Relaxed crystal structures

LiInSe2 (Fd-3m), relaxed in r2SCAN:
{"group": "Fd-3m", "origin": 2, "cell": {"a": 11.147}, "sites": [["Li", "16c", 0, 0, 0], ["In", "16d", 0.5, 0.5, 0.5], ["Se", "32e", 0.252, 0.252, 0.252]]}

LiIn5Se8 (R-3m), relaxed in r2SCAN:
{"group": "R-3m", "cell": {"a": 8.047, "c": 19.382}, "sites": [["Li", "3b", 0, 0, 0.5], ["In", "9e", 0.5, 0, 0], ["In", "6c", 0, 0, 0.1137], ["Se", "6c", 0, 0, 0.2531], ["Se", "18h", 0.1812, -0.1812, 0.0822]]}

ZnIn2Se4 (Fd-3m), relaxed in r2SCAN:
{"group": "Fd-3m", "origin": 2, "cell": {"a": 11.171}, "sites": [["Zn", "8a", 0.125, 0.125, 0.125], ["In", "16d", 0.5, 0.5, 0.5], ["Se", "32e", 0.2541, 0.2541, 0.2541]]}

Zn2In4Se7S (R3m), relaxed in r2SCAN:
{"group": "R3m", "cell": {"a": 7.862, "c": 19.188}, "sites": [["Zn", "3a", 0, 0, 0.13], ["Zn", "3a", 0, 0, 0.8707], ["In", "3a", 0, 0, 0.4958], ["In", "9b", 0.4986, -0.4986, -0.0038], ["S", "3a", 0, 0, 0.2544], ["Se", "3a", 0, 0, 0.7418], ["Se", "9b", 0.1708, -0.1708, 0.0793], ["Se", "9b", -0.1718, 0.1718, -0.0856]]}

Zn4In8Se15S (R3m), relaxed in r2SCAN:
{"group": "R3m", "cell": {"a": 7.881, "c": 38.537}, "sites": [["Zn", "3a", 0, 0, 0.0667], ["Zn", "3a", 0, 0, 0.5619], ["Zn", "3a", 0, 0, 0.4374], ["Zn", "3a", 0, 0, 0.9367], ["In", "3a", 0, 0, 0.25], ["In", "3a", 0, 0, 0.7491], ["In", "9b", 0.5, -0.5, 0.0001], ["In", "9b", -0.4985, 0.4985, 0.4991], ["S", "3a", 0, 0, 0.1284], ["Se", "3a", 0, 0, 0.6271], ["Se", "3a", 0, 0, 0.3729], ["Se", "3a", 0, 0, 0.8722], ["Se", "9b", -0.1705, 0.1705, 0.0413], ["Se", "9b", -0.1725, 0.1725, 0.5405], ["Se", "9b", 0.1719, -0.1719, 0.9589], ["Se", "9b", 0.1721, -0.1721, 0.4586]]}

LaInSe2 (R-3m), relaxed in r2SCAN:
{"group": "R-3m", "cell": {"a": 4.389, "c": 22.975}, "sites": [["In", "3a", 0, 0, 0], ["La", "3b", 0, 0, 0.5], ["Se", "6c", 0, 0, 0.2386]]}

Zn4In8Se15S (P1), relaxed in r2SCAN:
{"group": "P1", "cell": {"a": 8.105, "b": 8.124, "c": 11.599, "alpha": 90.16, "beta": 90, "gamma": 89.98}, "sites": [["Zn", "1a", 0, 0, 0], ["Zn", "1a", 0.4929, 0.5016, 0.0029], ["Zn", "1a", 0.4933, 0.0033, 0.5038], ["Zn", "1a", -0.0059, 0.5033, 0.505], ["In", "1a", -0.006, 0.0033, 0.5038], ["In", "1a", 0.4928, 0.5034, 0.5051], ["In", "1a", 0.4907, 0.0005, 0.0012], ["In", "1a", -0.0058, 0.5008, 0.0034], ["In", "1a", 0.2435, 0.2521, 0.2535], ["In", "1a", 0.7435, 0.753, 0.2531], ["In", "1a", 0.2434, 0.7552, 0.7563], ["In", "1a", 0.744, 0.2524, 0.7535], ["S", "1a", 0.2349, 0.0073, 0.8801], ["Se", "1a", 0.7544, 0.9812, 0.8725], ["Se", "1a", 0.0151, 0.7619, 0.1332], ["Se", "1a", 0.974, 0.2388, 0.1315], ["Se", "1a", 0.7334, 0.5236, 0.8732], ["Se", "1a", 0.2539, 0.4806, 0.872], ["Se", "1a", 0.5135, 0.2608, 0.1317], ["Se", "1a", 0.4718, 0.7417, 0.1331], ["Se", "1a", 0.7332, 0.0242, 0.3734], ["Se", "1a", 0.2542, 0.9811, 0.3729], ["Se", "1a", 0.5139, 0.7651, 0.6353], ["Se", "1a", 0.4716, 0.2425, 0.6347], ["Se", "1a", 0.2331, 0.5236, 0.3735], ["Se", "1a", 0.7537, 0.4831, 0.3743], ["Se", "1a", 0.0162, 0.2633, 0.6347], ["Se", "1a", 0.973, 0.7444, 0.6352]]}

Zn4In8Se15S (P3m1), relaxed in r2SCAN:
{"group": "P3m1", "cell": {"a": 8.08, "c": 13.116}, "sites": [["S", "1b", "1/3", "2/3", 0.1262], ["Se", "3d", 0.8338, -0.8338, 0.1162], ["Zn", "1c", "2/3", "1/3", 0.161], ["Zn", "3d", 0.1712, -0.1712, 0.1609], ["Se", "1c", "2/3", "1/3", 0.3669], ["Se", "3d", 0.1668, -0.1668, 0.3669], ["In", "1a", 0, 0, 0.4698], ["In", "3d", 0.5, -0.5, 0.4702], ["Se", "1b", "1/3", "2/3", 0.593], ["Se", "3d", 0.8335, -0.8335, 0.5934], ["In", "1b", "1/3", "2/3", 0.7878], ["In", "3d", 0.8331, -0.8331, 0.7887], ["Se", "1c", "2/3", "1/3", 0.8792], ["Se", "3d", 0.1669, -0.1669, 0.8788]]}
